Relaxed crystal structures

La4CuAl3O12 (R-3), relaxed in r2SCAN:
{"group": "R-3", "cell": {"a": 5.407, "c": 26.309}, "sites": [["La", "6c", 0, 0, 0.1241], ["La", "6c", 0, 0, 0.3742], ["Cu", "3a", 0, 0, 0], ["Al", "3b", 0, 0, 0.5], ["Al", "6c", 0, 0, 0.248], ["O", "18f", 0.785, 0.6597, 0.043], ["O", "18f", 0.7958, 0.6666, 0.5412]]}

La2CuScO6 (P21/c), relaxed in r2SCAN:
{"group": "P2_1/n", "cell": {"a": 5.594, "b": 5.636, "c": 7.924, "beta": 89.74}, "sites": [["La", "4e", 0.9915, 0.037, 0.2492], ["Cu", "2c", 0, 0.5, 0], ["Sc", "2b", 0.5, 0, 0], ["O", "4e", 0.0818, 0.4809, 0.2447], ["O", "4e", 0.7178, 0.2923, 0.0439], ["O", "4e", 0.2066, 0.2164, 0.9563]]}

LiLa2CoO6 (R-3), relaxed in r2SCAN:
{"group": "R-3", "cell": {"a": 5.428, "c": 13.055}, "sites": [["La", "6c", 0, 0, 0.2506], ["Co", "3a", 0, 0, 0], ["Li", "3b", 0, 0, 0.5], ["O", "18f", 0.1146, 0.3173, 0.08]]}

LiLa2CoO6 (P21/c), relaxed in r2SCAN:
{"group": "P2_1/n", "cell": {"a": 5.455, "b": 5.383, "c": 7.564, "beta": 89.82}, "sites": [["La", "4e", 0.9988, 0.0091, 0.25], ["Co", "2c", 0, 0.5, 0], ["Li", "2b", 0.5, 0, 0], ["O", "4e", 0.0516, 0.4977, 0.2377], ["O", "4e", 0.7527, 0.2676, 0.0278], ["O", "4e", 0.2275, 0.2511, 0.9747]]}

NaLa2CoO6 (P21/c), relaxed in r2SCAN:
{"group": "P2_1/n", "cell": {"a": 5.524, "b": 5.726, "c": 7.82, "beta": 89.65}, "sites": [["La", "4e", 0.9882, 0.0547, 0.2505], ["Co", "2c", 0, 0.5, 0], ["Na", "2b", 0.5, 0, 0], ["O", "4e", 0.0811, 0.4752, 0.225], ["O", "4e", 0.7303, 0.3187, 0.0409], ["O", "4e", 0.1811, 0.2288, 0.9516]]}

LiLa2CuO6 (R-3), relaxed in r2SCAN:
{"group": "R-3", "cell": {"a": 5.441, "c": 13.075}, "sites": [["La", "6c", 0, 0, 0.25], ["Cu", "3a", 0, 0, 0], ["Li", "3b", 0, 0, 0.5], ["O", "18f", 0.1185, 0.3195, 0.0811]]}

NaLiLa4Co2O12 (P21/c), relaxed in r2SCAN:
{"group": "P2_1/c", "cell": {"a": 9.556, "b": 5.47, "c": 9.55, "beta": 109.65}, "sites": [["Na", "2a", 0, 0, 0], ["Li", "2d", 0.5, 0, 0.5], ["Co", "4e", 0.2541, 0.5017, 0.2541], ["La", "4e", 0.1273, 0.0342, 0.3768], ["La", "4e", 0.616, 0.0348, 0.8693], ["O", "4e", 0.1735, 0.4901, 0.4042], ["O", "4e", 0.3399, 0.5069, 0.1037], ["O", "4e", 0.1003, 0.3072, 0.1403], ["O", "4e", 0.4035, 0.7079, 0.3691], ["O", "4e", 0.3679, 0.2338, 0.3344], ["O", "4e", 0.141, 0.766, 0.1754]]}

NaLiLa4Co2O12 (P-1), relaxed in r2SCAN:
{"group": "P-1", "cell": {"a": 5.51, "b": 5.511, "c": 7.757, "alpha": 89.47, "beta": 89.8, "gamma": 89.44}, "sites": [["Na", "1d", 0.5, 0, 0], ["Li", "1g", 0, 0.5, 0.5], ["Co", "1c", 0, 0.5, 0], ["Co", "1f", 0.5, 0, 0.5], ["La", "2i", 0.9941, 0.0399, 0.2575], ["La", "2i", 0.5067, 0.5324, 0.2555], ["O", "2i", 0.0713, 0.4831, 0.2373], ["O", "2i", 0.7314, 0.3095, 0.0403], ["O", "2i", 0.1811, 0.2316, 0.9616], ["O", "2i", 0.4367, 0.9959, 0.2735], ["O", "2i", 0.7621, 0.7896, 0.4649], ["O", "2i", 0.2905, 0.7356, 0.5324]]}

NaLiLa4Co2O12 (R-3), relaxed in r2SCAN:
{"group": "R-3", "cell": {"a": 5.537, "c": 26.289}, "sites": [["La", "6c", 0, 0, 0.1264], ["La", "6c", 0, 0, 0.3767], ["Na", "3a", 0, 0, 0], ["Li", "3b", 0, 0, 0.5], ["Co", "6c", 0, 0, 0.2483], ["O", "18f", 0.754, 0.637, 0.0454], ["O", "18f", 0.7643, 0.6457, 0.5421]]}

LiLa2CoO6 (I4/m), relaxed in r2SCAN:
{"group": "I4/m", "cell": {"a": 5.347, "c": 7.751}, "sites": [["La", "4d", 0, 0.5, 0.25], ["Co", "2a", 0, 0, 0], ["Li", "2b", 0, 0, 0.5], ["O", "4e", 0, 0, 0.2391], ["O", "8h", 0.2019, 0.2754, 0]]}
